Relaxed point defects in AlRhIr6 (Fm-3m)

Each is one defect in a periodic cell, named by the atoms that it adds and removes. Nearby atoms may have rearranged, and its site needn't be the most stable one. Unless it was free, the lattice is the bulk crystal's, which may come from another functional.

One interstitial H atom (AlHIr6Rh), relaxed in r2SCAN with the lattice free:
9
Lattice="3.8575 0 -3.8575 -3.8575 -3.8575 0 0 3.8575 -3.8575" pbc="T T T"
Ir 1.901 1.899 -7.659
Al 3.83 3.827 -7.685
Ir 1.901 -0.004 -5.757
Ir -0.002 1.899 -5.757
Ir 3.804 1.899 -5.757
Ir 1.901 3.801 -5.757
Ir 1.901 1.899 -3.854
Rh -0.028 -0.03 -3.828
H -1.957 -1.959 -1.899
